Relaxed point defects in Cu2MgSiSe3S (Cm)

Each is one defect in a periodic cell, named by the atoms that it adds and removes. Nearby atoms may have rearranged, and its site needn't be the most stable one. Unless it was free, the lattice is the bulk crystal's, which may come from another functional.

As in place of one Se atom (AsCu12Mg6S6Se17Si6, atomic moments summing to 0.7 μB), relaxed in HSE06:
48
Lattice="3.9057 -7.9372 -5.3565 4.0168 -7.9372 5.3457 -7.9224 -7.9372 0.0108" pbc="T T T"
S -0.235 -11.929 -4.068
S 3.713 -7.948 -4.081
Mg -2.082 -15.894 -2.835
Si -1.959 -11.915 -2.777
Mg 1.894 -11.903 -2.81
Si 2 -7.896 -2.752
Se -1.966 -18.023 -1.39
Se 1.988 -17.693 -1.392
Se 1.975 -14.059 -1.41
Se -2.039 -13.747 -1.397
Se 5.949 -13.729 -1.399
Se -1.97 -10.105 -1.401
Se -5.925 -9.762 -1.396
Se 1.985 -9.765 -1.42
As 1.99 -6.042 -1.379
Se -1.901 -5.802 -1.394
Cu 0.013 -21.938 -0.014
Cu 3.974 -17.98 -0.019
Cu -0.003 -17.738 0.003
Cu -0.028 -13.994 -0.041
Cu -4.023 -13.783 0.02
Cu 3.946 -13.808 -0.005
Cu -3.958 -10.026 -0.01
Cu 3.95 -10.004 -0.04
Cu 0.011 -9.84 -0.016
Cu 0.062 -6.032 0.038
Cu -3.924 -5.865 -0.019
Cu -0.004 -1.868 -0.024
Se 0.244 -19.841 1.2
Se -3.714 -15.885 1.247
Se 4.19 -15.902 1.211
Se 0.223 -11.929 1.238
S 3.767 -11.898 1.235
Se -3.734 -7.95 1.236
Se 0.234 -3.941 1.247
S -0.166 -15.865 1.291
S -4.131 -11.891 1.319
S -0.184 -7.969 1.288
Mg 1.979 -15.894 2.526
Mg 5.909 -11.888 2.485
Mg 1.966 -7.936 2.521
Si -1.878 -15.875 2.594
Si -5.851 -11.904 2.607
Mg -1.994 -11.902 2.562
Si 2.083 -11.915 2.56
Si -1.9 -7.944 2.586
Se 2.045 -10.101 3.928
Se -1.895 -14.054 3.958

As in place of one Se atom (AsCu12Mg6S6Se17Si6, charge -1), relaxed in HSE06:
48
Lattice="3.9057 -7.9372 -5.3565 4.0168 -7.9372 5.3457 -7.9224 -7.9372 0.0108" pbc="T T T"
S -0.217 -11.903 -4.076
S 3.719 -7.972 -4.086
Mg -2.112 -15.859 -2.803
Si -1.94 -11.908 -2.782
Mg 1.91 -11.907 -2.802
Si 2.021 -7.862 -2.705
Se -1.978 -18.027 -1.397
Se 1.985 -17.703 -1.388
Se 1.996 -14.076 -1.41
Se -1.946 -13.707 -1.39
Se 5.948 -13.735 -1.416
Se -1.98 -10.088 -1.416
Se -5.925 -9.79 -1.407
Se 1.978 -9.779 -1.412
Se -1.996 -5.759 -1.383
As 1.994 -6.09 -1.318
Cu 0.027 -6.076 -0.051
Cu -0.005 -21.948 0.009
Cu 3.991 -17.953 -0.031
Cu -0.012 -17.741 0.001
Cu 0.022 -13.989 -0.007
Cu -3.987 -13.756 -0.025
Cu 3.963 -13.808 0.009
Cu -3.963 -10.024 -0.005
Cu 3.94 -10.003 -0.024
Cu -0.002 -9.813 -0.023
Cu -3.985 -5.851 0.005
Cu -0.006 -1.898 -0.025
Se 0.248 -19.843 1.21
Se -3.685 -15.856 1.212
Se 4.203 -15.897 1.228
Se 0.211 -11.905 1.237
Se 0.223 -3.977 1.243
S -0.145 -15.873 1.301
S -4.12 -11.896 1.314
S 3.77 -11.903 1.254
Se -3.762 -7.946 1.254
S -0.22 -7.942 1.268
Mg 1.963 -7.9 2.435
Mg 2.006 -15.847 2.541
Mg 5.917 -11.992 2.545
Si -1.877 -15.902 2.586
Si -5.855 -11.906 2.587
Mg -2.004 -11.922 2.567
Si 2.068 -11.9 2.563
Si -1.908 -7.958 2.584
Se 2.048 -10.056 3.893
Se -1.925 -14.085 3.955

As in place of one Se atom (AsCu12Mg6S6Se17Si6, charge +1), loosely relaxed in HSE06:
48
Lattice="3.9057 -7.9372 -5.3565 4.0168 -7.9372 5.3457 -7.9224 -7.9372 0.0108" pbc="T T T"
S 3.818 -8.103 -4.209
S -0.338 -11.961 -4.037
Se -4.05 -12.48 -3.601
Si 2.143 -7.809 -2.926
Mg -2.051 -15.923 -2.818
Mg 1.857 -11.77 -2.807
Si -1.932 -12.091 -2.606
As 2.523 -5.725 -1.872
Se 2.024 -14.001 -1.472
Se -1.939 -5.83 -1.452
Se -2.023 -18.069 -1.379
Se 5.977 -13.743 -1.37
Se -1.988 -10.185 -1.389
Se 1.986 -9.554 -1.437
Se 2.003 -17.67 -1.341
Se -5.857 -9.63 -1.338
Se -1.8 -13.877 -1.248
Cu -0.084 -17.407 -0.253
Cu 0.005 -2.016 -0.156
Cu 0.076 -22.057 -0.088
Cu 3.953 -13.8 -0.052
Cu 0.002 -9.84 -0.061
Cu -3.914 -13.834 -0.031
Cu 3.905 -9.928 -0.041
Cu -3.888 -5.883 0.014
Cu 3.96 -17.975 0.078
Cu 0.195 -14.065 0.081
Cu -3.909 -10.048 0.053
Cu -0.344 -5.999 0.293
S 3.569 -11.876 1.122
Se 4.241 -15.844 1.184
Se 0.144 -11.923 1.201
Se -3.714 -7.958 1.246
Se -3.732 -15.85 1.281
S -4.147 -11.935 1.294
S -0.166 -7.998 1.299
Se 0.237 -3.958 1.258
S -0.117 -15.903 1.388
Mg 2.062 -15.961 2.549
Si 1.965 -11.921 2.538
Mg -2.048 -11.832 2.537
Mg 5.453 -11.529 2.514
Si -1.882 -15.779 2.621
Si -5.835 -11.953 2.605
Mg 1.955 -7.95 2.591
Si -1.889 -7.928 2.598
Se -1.858 -13.953 3.962
Se 1.99 -10.149 3.954
